Relaxed structures from a DFT study of the reaction Cl* + H* → HCl(g) (recombinative desorption) at neighbouring atoms of two dimers in one row (Si-Cl and Si-H) on otherwise H-covered Si(001)-2×1, with one As atom in the nearest like top site that isn't bonded to the site

They can include metastable forms and reference structures, such as a clean host or a free molecule. Learned potentials proposed many of the starting structures, and made any amorphous part.

A slab (AsClH46Si111), relaxed in r2SCAN+rVV10 with the first 64 atoms held:
159
Lattice="15.3748 0 0 0 15.3748 0 0 0 25" pbc="T T F"
H 1.922 0.789 6
H 5.766 0.789 6
H 9.609 0.789 6
H 13.453 0.789 6
H 1.922 3.055 6
H 5.766 3.055 6
H 9.609 3.055 6
H 13.453 3.055 6
H 1.922 4.633 6
H 5.766 4.633 6
H 9.609 4.633 6
H 13.453 4.633 6
H 1.922 6.899 6
H 5.766 6.899 6
H 9.609 6.899 6
H 13.453 6.899 6
H 1.922 8.476 6
H 5.766 8.476 6
H 9.609 8.476 6
H 13.453 8.476 6
H 1.922 10.742 6
H 5.766 10.742 6
H 9.609 10.742 6
H 13.453 10.742 6
H 1.922 12.32 6
H 5.766 12.32 6
H 9.609 12.32 6
H 13.453 12.32 6
H 1.922 14.586 6
H 5.766 14.586 6
H 9.609 14.586 6
H 13.453 14.586 6
Si 1.922 1.922 6.968
Si 5.766 1.922 6.968
Si 9.609 1.922 6.968
Si 13.453 1.922 6.968
Si 1.922 5.766 6.968
Si 5.766 5.766 6.968
Si 9.609 5.766 6.968
Si 13.453 5.766 6.968
Si 1.922 9.609 6.968
Si 5.766 9.609 6.968
Si 9.609 9.609 6.968
Si 13.453 9.609 6.968
Si 1.922 13.453 6.968
Si 5.766 13.453 6.968
Si 9.609 13.453 6.968
Si 13.453 13.453 6.968
Si 0 1.922 8.327
Si 3.844 1.922 8.327
Si 7.687 1.922 8.327
Si 11.531 1.922 8.327
Si 0 5.766 8.327
Si 3.844 5.766 8.327
Si 7.687 5.766 8.327
Si 11.531 5.766 8.327
Si 0 9.609 8.327
Si 3.844 9.609 8.327
Si 7.687 9.609 8.327
Si 11.531 9.609 8.327
Si 0 13.453 8.327
Si 3.844 13.453 8.327
Si 7.687 13.453 8.327
Si 11.531 13.453 8.327
Si 3.88 0.002 9.688
Si 7.653 0 9.683
Si 11.566 -0.001 9.683
Si 15.341 0.001 9.686
Si 3.873 3.843 9.681
Si 7.652 3.844 9.681
Si 11.569 3.844 9.679
Si 15.342 3.844 9.685
Si 3.879 7.685 9.687
Si 7.652 7.688 9.683
Si 11.568 7.688 9.682
Si 15.342 7.687 9.686
Si 3.874 11.532 9.683
Si 7.653 11.531 9.685
Si 11.562 11.531 9.686
Si 15.34 11.531 9.685
Si 9.613 3.844 10.943
Si 9.61 7.694 10.948
Si 1.922 0.001 10.96
Si 1.922 3.844 10.96
Si 1.923 7.686 10.96
Si 1.92 11.531 10.959
Si 9.607 11.531 10.961
Si 9.609 15.368 10.951
Si 5.771 0.006 11.135
Si 13.451 0.002 11.13
Si 5.76 3.842 11.119
Si 13.452 3.843 11.126
Si 5.77 7.681 11.133
Si 13.452 7.686 11.131
Si 5.763 11.533 11.124
Si 13.451 11.532 11.128
Si 1.922 1.923 12.277
Si 9.613 1.922 12.251
Si 1.924 5.765 12.277
Si 9.618 5.769 12.251
Si 1.922 9.609 12.275
Si 9.612 9.606 12.275
Si 1.92 13.453 12.275
Si 9.606 13.453 12.277
Si 5.772 1.936 12.537
Si 13.447 1.927 12.533
Si 5.767 5.75 12.533
Si 13.45 5.76 12.533
Si 5.758 9.61 12.523
Si 13.453 9.609 12.531
Si 5.764 13.453 12.529
Si 13.449 13.454 12.531
Si 7.826 1.969 13.75
Si 7.82 5.707 13.742
Si 0.107 1.923 13.77
Si 3.735 1.925 13.773
Si 11.402 1.921 13.763
Si 0.109 5.764 13.77
Si 3.735 5.762 13.775
Si 11.407 5.766 13.764
Si 0.11 9.609 13.769
Si 3.732 9.608 13.77
Si 7.788 9.609 13.758
Si 11.422 9.609 13.772
Si 0.108 13.453 13.769
Si 3.733 13.453 13.768
Si 7.793 13.461 13.771
Si 11.417 13.454 13.772
Si 8.396 7.66 14.944
Si 0.718 0 14.988
Si 3.126 0 14.988
Si 8.392 0.028 14.98
Si 10.8 0.003 14.988
Si 0.715 3.843 14.992
Si 3.123 3.843 14.996
Si 10.732 3.844 14.953
Si 0.72 7.687 14.988
Si 3.129 7.687 14.993
Si 10.807 7.685 14.986
Si 0.718 11.531 14.989
Si 3.126 11.531 14.989
Si 8.4 11.53 14.991
Si 10.809 11.531 14.99
As 8.286 3.844 15.202
H 0.182 0 16.382
H 3.66 -0.001 16.382
H 7.853 0.034 16.372
H 11.339 0.013 16.38
H 0.175 3.843 16.383
H 3.659 3.843 16.389
H 11.239 3.845 16.356
H 0.183 7.687 16.381
H 3.662 7.69 16.386
H 11.306 7.675 16.392
H 0.181 11.53 16.382
H 3.663 11.532 16.382
H 7.862 11.523 16.382
H 11.343 11.53 16.383
Cl 7.615 7.657 16.876

A slab (AsH45Si111), relaxed in r2SCAN+rVV10 with the first 64 atoms held:
157
Lattice="15.3748 0 0 0 15.3748 0 0 0 25" pbc="T T F"
H 1.922 0.789 6
H 5.766 0.789 6
H 9.609 0.789 6
H 13.453 0.789 6
H 1.922 3.055 6
H 5.766 3.055 6
H 9.609 3.055 6
H 13.453 3.055 6
H 1.922 4.633 6
H 5.766 4.633 6
H 9.609 4.633 6
H 13.453 4.633 6
H 1.922 6.899 6
H 5.766 6.899 6
H 9.609 6.899 6
H 13.453 6.899 6
H 1.922 8.476 6
H 5.766 8.476 6
H 9.609 8.476 6
H 13.453 8.476 6
H 1.922 10.742 6
H 5.766 10.742 6
H 9.609 10.742 6
H 13.453 10.742 6
H 1.922 12.32 6
H 5.766 12.32 6
H 9.609 12.32 6
H 13.453 12.32 6
H 1.922 14.586 6
H 5.766 14.586 6
H 9.609 14.586 6
H 13.453 14.586 6
Si 1.922 1.922 6.968
Si 5.766 1.922 6.968
Si 9.609 1.922 6.968
Si 13.453 1.922 6.968
Si 1.922 5.766 6.968
Si 5.766 5.766 6.968
Si 9.609 5.766 6.968
Si 13.453 5.766 6.968
Si 1.922 9.609 6.968
Si 5.766 9.609 6.968
Si 9.609 9.609 6.968
Si 13.453 9.609 6.968
Si 1.922 13.453 6.968
Si 5.766 13.453 6.968
Si 9.609 13.453 6.968
Si 13.453 13.453 6.968
Si 0 1.922 8.327
Si 3.844 1.922 8.327
Si 7.687 1.922 8.327
Si 11.531 1.922 8.327
Si 0 5.766 8.327
Si 3.844 5.766 8.327
Si 7.687 5.766 8.327
Si 11.531 5.766 8.327
Si 0 9.609 8.327
Si 3.844 9.609 8.327
Si 7.687 9.609 8.327
Si 11.531 9.609 8.327
Si 0 13.453 8.327
Si 3.844 13.453 8.327
Si 7.687 13.453 8.327
Si 11.531 13.453 8.327
Si 3.879 0.003 9.686
Si 7.653 0 9.68
Si 11.574 0 9.676
Si 15.343 0.001 9.684
Si 3.873 3.843 9.679
Si 7.653 3.844 9.678
Si 11.576 3.843 9.672
Si 15.345 3.843 9.683
Si 3.878 7.686 9.687
Si 7.655 7.691 9.688
Si 11.558 7.694 9.691
Si 15.339 7.686 9.685
Si 3.874 11.53 9.684
Si 7.656 11.528 9.69
Si 11.554 11.525 9.694
Si 15.338 11.531 9.684
Si 9.619 3.838 10.929
Si 9.616 15.373 10.935
Si 1.924 0.001 10.959
Si 1.922 3.844 10.959
Si 1.92 7.686 10.958
Si 9.601 7.712 10.976
Si 1.919 11.532 10.957
Si 9.598 11.516 10.986
Si 5.77 0.007 11.129
Si 13.455 0.002 11.126
Si 5.76 3.841 11.115
Si 13.456 3.843 11.122
Si 5.768 7.683 11.134
Si 13.45 7.686 11.13
Si 5.762 11.53 11.126
Si 13.451 11.531 11.128
Si 9.618 1.921 12.242
Si 9.625 5.762 12.234
Si 1.924 1.923 12.275
Si 1.923 5.765 12.276
Si 1.915 9.609 12.272
Si 1.922 13.453 12.274
Si 9.617 13.459 12.259
Si 9.616 9.609 12.356
Si 5.774 1.935 12.534
Si 13.449 1.927 12.529
Si 5.766 5.75 12.526
Si 13.45 5.758 12.527
Si 5.743 9.608 12.53
Si 13.458 9.609 12.533
Si 5.761 13.455 12.519
Si 13.453 13.456 12.526
Si 7.831 1.964 13.741
Si 7.824 5.703 13.715
Si 7.796 13.467 13.737
Si 0.108 1.923 13.768
Si 3.738 1.925 13.77
Si 11.404 1.92 13.756
Si 0.108 5.763 13.768
Si 3.736 5.762 13.772
Si 11.408 5.766 13.751
Si 0.11 9.609 13.771
Si 3.72 9.609 13.77
Si 7.723 9.601 13.846
Si 11.458 9.611 13.809
Si 0.109 13.455 13.766
Si 3.735 13.454 13.767
Si 11.421 13.455 13.759
Si 10.732 3.845 14.943
Si 8.412 7.644 14.888
Si 8.408 11.547 14.932
Si 0.719 0.001 14.986
Si 3.128 0.001 14.986
Si 8.395 0.022 14.968
Si 10.802 0 14.979
Si 0.716 3.843 14.989
Si 3.124 3.842 14.993
Si 0.717 7.685 14.988
Si 3.126 7.684 14.99
Si 10.809 7.679 14.98
Si 0.716 11.534 14.988
Si 3.125 11.534 14.989
Si 10.811 11.541 14.986
As 8.287 3.843 15.184
H 11.238 3.847 16.347
H 0.184 0 16.38
H 3.662 -0.001 16.381
H 7.851 0.021 16.359
H 11.34 0.01 16.372
H 0.178 3.843 16.382
H 3.659 3.843 16.386
H 11.314 7.63 16.383
H 0.181 7.684 16.381
H 3.66 7.689 16.383
H 0.179 11.534 16.381
H 3.661 11.532 16.382
H 11.328 11.58 16.385

A slab (AsH45Si111), relaxed in r2SCAN+rVV10 with the first 64 atoms held:
157
Lattice="15.3748 0 0 0 15.3748 0 0 0 25" pbc="T T F"
H 1.922 0.789 6
H 5.766 0.789 6
H 9.609 0.789 6
H 13.453 0.789 6
H 1.922 3.055 6
H 5.766 3.055 6
H 9.609 3.055 6
H 13.453 3.055 6
H 1.922 4.633 6
H 5.766 4.633 6
H 9.609 4.633 6
H 13.453 4.633 6
H 1.922 6.899 6
H 5.766 6.899 6
H 9.609 6.899 6
H 13.453 6.899 6
H 1.922 8.476 6
H 5.766 8.476 6
H 9.609 8.476 6
H 13.453 8.476 6
H 1.922 10.742 6
H 5.766 10.742 6
H 9.609 10.742 6
H 13.453 10.742 6
H 1.922 12.32 6
H 5.766 12.32 6
H 9.609 12.32 6
H 13.453 12.32 6
H 1.922 14.586 6
H 5.766 14.586 6
H 9.609 14.586 6
H 13.453 14.586 6
Si 1.922 1.922 6.968
Si 5.766 1.922 6.968
Si 9.609 1.922 6.968
Si 13.453 1.922 6.968
Si 1.922 5.766 6.968
Si 5.766 5.766 6.968
Si 9.609 5.766 6.968
Si 13.453 5.766 6.968
Si 1.922 9.609 6.968
Si 5.766 9.609 6.968
Si 9.609 9.609 6.968
Si 13.453 9.609 6.968
Si 1.922 13.453 6.968
Si 5.766 13.453 6.968
Si 9.609 13.453 6.968
Si 13.453 13.453 6.968
Si 0 1.922 8.327
Si 3.844 1.922 8.327
Si 7.687 1.922 8.327
Si 11.531 1.922 8.327
Si 0 5.766 8.327
Si 3.844 5.766 8.327
Si 7.687 5.766 8.327
Si 11.531 5.766 8.327
Si 0 9.609 8.327
Si 3.844 9.609 8.327
Si 7.687 9.609 8.327
Si 11.531 9.609 8.327
Si 0 13.453 8.327
Si 3.844 13.453 8.327
Si 7.687 13.453 8.327
Si 11.531 13.453 8.327
Si 3.879 0.002 9.687
Si 7.654 0 9.682
Si 11.569 -0.001 9.68
Si 15.342 0.001 9.685
Si 3.873 3.843 9.681
Si 7.653 3.844 9.681
Si 11.571 3.844 9.676
Si 15.343 3.843 9.684
Si 3.878 7.685 9.687
Si 7.654 7.688 9.685
Si 11.562 7.689 9.686
Si 15.34 7.686 9.685
Si 3.875 11.531 9.684
Si 7.655 11.53 9.686
Si 11.558 11.53 9.688
Si 15.339 11.531 9.684
Si 9.616 3.842 10.939
Si 9.612 15.369 10.946
Si 1.923 0.001 10.959
Si 1.922 3.844 10.959
Si 1.921 7.686 10.959
Si 9.606 7.698 10.961
Si 1.919 11.531 10.958
Si 9.604 11.528 10.97
Si 5.77 0.007 11.132
Si 13.453 0.003 11.128
Si 5.761 3.842 11.119
Si 13.454 3.843 11.124
Si 5.77 7.681 11.133
Si 13.45 7.685 11.13
Si 5.764 11.532 11.125
Si 13.45 11.532 11.128
Si 9.616 1.921 12.247
Si 1.923 1.923 12.276
Si 1.922 5.765 12.276
Si 9.617 5.765 12.251
Si 1.918 9.609 12.273
Si 9.608 9.61 12.301
Si 1.92 13.453 12.274
Si 9.609 13.455 12.275
Si 5.772 1.935 12.536
Si 13.447 1.927 12.531
Si 5.767 5.75 12.533
Si 13.448 5.758 12.53
Si 5.753 9.608 12.525
Si 13.452 9.608 12.53
Si 5.759 13.455 12.524
Si 13.451 13.456 12.528
Si 7.828 1.966 13.745
Si 7.819 5.706 13.741
Si 0.107 1.923 13.769
Si 3.736 1.925 13.772
Si 11.403 1.92 13.759
Si 0.107 5.763 13.769
Si 3.734 5.762 13.772
Si 11.406 5.763 13.761
Si 0.108 9.609 13.769
Si 3.727 9.609 13.768
Si 7.764 9.598 13.787
Si 11.43 9.608 13.781
Si 0.108 13.454 13.767
Si 3.731 13.453 13.768
Si 7.786 13.472 13.761
Si 11.421 13.458 13.769
Si 10.731 3.842 14.949
Si 8.411 7.649 14.923
Si 8.417 11.539 14.934
Si 0.717 0.001 14.987
Si 3.126 0.001 14.988
Si 8.393 0.03 14.978
Si 10.801 0.004 14.986
Si 0.715 3.843 14.991
Si 3.123 3.843 14.994
Si 0.716 7.686 14.987
Si 3.125 7.686 14.989
Si 10.808 7.682 14.985
Si 0.715 11.532 14.987
Si 3.124 11.532 14.988
Si 10.815 11.536 14.986
As 8.285 3.837 15.194
H 0.183 0 16.381
H 3.66 -0.001 16.382
H 7.852 0.036 16.369
H 11.338 0.015 16.378
H 0.176 3.843 16.383
H 3.658 3.844 16.387
H 11.236 3.841 16.353
H 0.181 7.686 16.381
H 3.659 7.689 16.383
H 11.335 7.664 16.38
H 0.18 11.532 16.38
H 3.659 11.531 16.381
H 11.337 11.545 16.384
